Relaxed surfaces of GdPdIn (Pnma)

Miller indices refer to the conventional cell with roughly a = 7.2 Å, b = 4.7 Å, c = 8.1 Å. A slab's termination, or an adsorbate's site, needn't be the most stable one. Unless it was free, the lattice is the bulk crystal's, which may come from another functional.

A (101) slab (16 Gd, 16 In and 16 Pd atoms), relaxed in r2SCAN:
48
Lattice="9.1047 0 0 4.5407 10.8841 0 0 0 25.2291" pbc="T T F"
In 7.956 9.524 7.895
In 12.508 9.524 7.895
Pd 5.691 3.7 8.201
Pd 10.244 3.7 8.201
In 3.416 5.143 8.276
In 7.968 5.143 8.276
Gd 5.69 7.462 8.769
Gd 10.242 7.462 8.769
Gd 3.424 1.831 9.059
Gd 7.976 1.831 9.059
Pd 5.68 10.462 9.149
Pd 10.233 10.462 9.149
Pd 3.413 6.751 10.632
Pd 7.965 6.751 10.632
Gd 5.69 4.427 10.778
Gd 10.242 4.427 10.778
Gd 7.965 9.616 11.124
Gd 12.517 9.616 11.124
In 1.144 1.151 11.402
In 5.696 1.151 11.402
Pd 3.416 2.67 11.897
Pd 7.968 2.67 11.897
In 5.688 7.352 12.188
In 10.24 7.352 12.188
In 3.412 5.214 13.042
In 7.965 5.214 13.042
Pd 5.685 9.896 13.332
Pd 10.237 9.896 13.332
In 3.416 0.531 13.827
In 7.968 0.531 13.827
Gd 5.688 2.95 14.106
Gd 10.24 2.95 14.106
Gd 3.411 8.139 14.452
Gd 7.963 8.139 14.452
Pd 5.688 5.816 14.597
Pd 10.24 5.816 14.597
Pd 3.42 2.104 16.08
Pd 7.972 2.104 16.08
Gd 5.677 10.735 16.17
Gd 10.229 10.735 16.17
Gd 3.411 5.104 16.46
Gd 7.963 5.104 16.46
In 5.685 7.423 16.953
In 10.237 7.423 16.953
Pd 7.961 8.866 17.028
Pd 12.514 8.866 17.028
In 5.697 3.042 17.334
In 10.249 3.042 17.334

A (111) slab (32 Gd, 32 In and 32 Pd atoms), relaxed in r2SCAN:
96
Lattice="8.4142 0 0 3.4762 18.2339 0 0 0 29.0604" pbc="T T F"
Gd 1.879 8.038 8.025
Gd 7.824 17.155 8.025
Pd 4.051 6.266 8.315
Pd 9.996 15.383 8.315
Pd 5.436 1.493 8.399
Pd 2.967 10.61 8.399
In 4.954 8.788 8.566
In 10.899 17.905 8.566
In 1.524 5.022 8.984
In 7.47 14.139 8.984
Gd 6.974 6.318 9.143
Gd 4.505 15.435 9.143
In 4.403 3.796 9.305
In 10.348 12.913 9.305
In 1.64 0.344 9.718
In 7.585 9.461 9.718
Gd 7.703 2.661 9.765
Gd 5.234 11.778 9.765
Pd 2.171 2.847 10.667
Pd 9.313 7.454 10.656
Pd 8.116 11.963 10.667
Pd 6.844 16.571 10.656
Gd 4.662 0.924 11.011
Gd 2.193 10.041 11.011
Gd 3.809 6.575 11.088
Gd 9.754 15.692 11.088
Pd 6.273 4.588 11.429
Pd 3.804 13.705 11.429
Pd 7.64 0.088 11.475
Pd 5.171 9.205 11.475
In 6.921 7.179 12.226
In 4.452 16.296 12.226
Gd 9.237 4.778 12.371
Gd 6.768 13.894 12.371
In 3.942 3.603 12.675
In 9.887 12.72 12.675
In 6.929 2.323 12.943
In 4.46 11.44 12.943
Gd 1.622 1.132 13.121
Gd 7.567 10.249 13.121
In 9.886 7.811 13.384
In 7.417 16.928 13.384
Pd 4.577 1.268 14.127
Pd 3.292 5.824 14.137
Pd 2.108 10.385 14.127
Pd 9.237 14.941 14.137
Gd 4.585 8.416 14.387
Gd 10.53 17.533 14.387
Gd 6.264 4.992 14.673
Gd 3.795 14.109 14.673
Pd 8.742 3.024 14.933
Pd 7.558 7.584 14.924
Pd 6.273 12.14 14.933
Pd 5.089 16.701 14.924
In 9.378 5.597 15.676
In 6.909 14.714 15.676
Gd 3.282 3.159 15.94
Gd 9.227 12.276 15.94
In 6.39 1.968 16.118
In 3.921 11.085 16.118
In 0.963 0.688 16.385
In 6.908 9.805 16.385
Gd 10.027 8.631 16.69
Gd 7.558 17.748 16.69
In 3.928 6.229 16.834
In 9.873 15.346 16.834
Pd 5.679 4.203 17.585
Pd 4.577 8.82 17.631
Pd 3.21 13.32 17.585
Pd 10.522 17.937 17.631
Gd 8.656 3.368 18.049
Gd 7.041 6.833 17.973
Gd 6.187 12.484 18.049
Gd 4.572 15.95 17.973
Pd 2.734 1.445 18.394
Pd 1.536 5.954 18.405
Pd 8.679 10.562 18.394
Pd 7.482 15.071 18.405
Gd 5.616 1.63 19.295
In 3.264 3.947 19.342
Gd 3.147 10.747 19.295
In 9.21 13.064 19.342
In 0.501 0.495 19.756
In 6.446 9.612 19.756
Gd 3.876 7.09 19.917
Gd 9.821 16.207 19.917
In 9.325 8.386 20.077
In 6.856 17.503 20.077
In 5.896 4.62 20.494
In 3.426 13.737 20.494
Pd 7.882 2.798 20.661
Pd 6.799 7.142 20.745
Pd 5.413 11.915 20.661
Pd 4.33 16.259 20.745
Gd 8.971 5.37 21.036
Gd 6.502 14.487 21.036
